Relaxed crystal structures

LiCrSe2 (P-3m1), relaxed in r2SCAN+rVV10:
{"group": "P-3m1", "cell": {"a": 3.677, "c": 6.21}, "sites": [["Cr", "1a", 0, 0, 0], ["Li", "1b", 0, 0, 0.5], ["Se", "2d", "1/3", "2/3", 0.2263]]}

Li2CrSe2Br (R-3m), relaxed in r2SCAN+rVV10:
{"group": "R-3m", "cell": {"a": 3.71, "c": 28.155}, "sites": [["Cr", "3a", 0, 0, 0], ["Br", "3b", 0, 0, 0.5], ["Se", "6c", 0, 0, 0.2838], ["Li", "6c", 0, 0, 0.1108]]}

Li4CrSe2Br3 (P-3m1), relaxed in r2SCAN+rVV10:
{"group": "P-3m1", "cell": {"a": 3.75, "c": 15.692}, "sites": [["Cr", "1a", 0, 0, 0], ["Se", "2d", "1/3", "2/3", 0.0879], ["Li", "2c", 0, 0, 0.1979], ["Br", "2d", "2/3", "1/3", 0.2973], ["Li", "2d", "1/3", "2/3", 0.3987], ["Br", "1b", 0, 0, 0.5]]}

Li4CrSe2Br3 (P-3m1), relaxed in r2SCAN+rVV10:
{"group": "P-3m1", "cell": {"a": 3.75, "c": 31.377}, "sites": [["Li", "1a", 0, 0, 0], ["Se", "2d", "2/3", "1/3", 0.0538], ["Cr", "2c", 0, 0, 0.0978], ["Se", "2d", "1/3", "2/3", 0.1418], ["Li", "2c", 0, 0, 0.1968], ["Br", "2d", "2/3", "1/3", 0.2466], ["Li", "2d", "1/3", "2/3", 0.2973], ["Br", "2c", 0, 0, 0.3479], ["Li", "2d", "2/3", "1/3", 0.3986], ["Br", "2d", "1/3", "2/3", 0.4493], ["Li", "1b", 0, 0, 0.5]]}

Na4CrSe2Br3 (R-3m), relaxed in r2SCAN+rVV10:
{"group": "R-3m", "cell": {"a": 3.919, "c": 103.431}, "sites": [["Na", "3a", 0, 0, 0], ["Se", "6c", 0, 0, 0.352], ["Cr", "6c", 0, 0, 0.698], ["Se", "6c", 0, 0, 0.044], ["Na", "6c", 0, 0, 0.3961], ["Br", "6c", 0, 0, 0.7467], ["Na", "6c", 0, 0, 0.0974], ["Br", "6c", 0, 0, 0.448], ["Na", "6c", 0, 0, 0.7987], ["Br", "6c", 0, 0, 0.1493], ["Na", "3b", 0, 0, 0.5]]}

Na4CrSe2Br3 (R-3m), relaxed in r2SCAN:
{"group": "R-3m", "cell": {"a": 3.943, "c": 104.233}, "sites": [["Na", "3a", 0, 0, 0], ["Se", "6c", 0, 0, 0.3521], ["Cr", "6c", 0, 0, 0.698], ["Se", "6c", 0, 0, 0.0439], ["Na", "6c", 0, 0, 0.3961], ["Br", "6c", 0, 0, 0.7467], ["Na", "6c", 0, 0, 0.0974], ["Br", "6c", 0, 0, 0.448], ["Na", "6c", 0, 0, 0.7987], ["Br", "6c", 0, 0, 0.1493], ["Na", "3b", 0, 0, 0.5]]}

Na4CrSe2Br3 (R-3m), relaxed in r2SCAN+rVV10:
{"group": "R-3m", "cell": {"a": 3.918, "c": 51.735}, "sites": [["Cr", "3a", 0, 0, 0], ["Se", "6c", 0, 0, 0.692], ["Na", "6c", 0, 0, 0.3962], ["Br", "6c", 0, 0, 0.0974], ["Na", "6c", 0, 0, 0.7987], ["Br", "3b", 0, 0, 0.5]]}

Na4CrSe2Br3 (P63/mmc), relaxed in r2SCAN+rVV10:
{"group": "P6_3/mmc", "cell": {"a": 3.904, "c": 34.845}, "sites": [["Cr", "2a", 0, 0, 0], ["Se", "4f", "1/3", "2/3", 0.0378], ["Na", "4f", "2/3", "1/3", 0.0936], ["Br", "4e", 0, 0, 0.1457], ["Na", "4f", "2/3", "1/3", 0.1978], ["Br", "2c", "1/3", "2/3", 0.25]]}
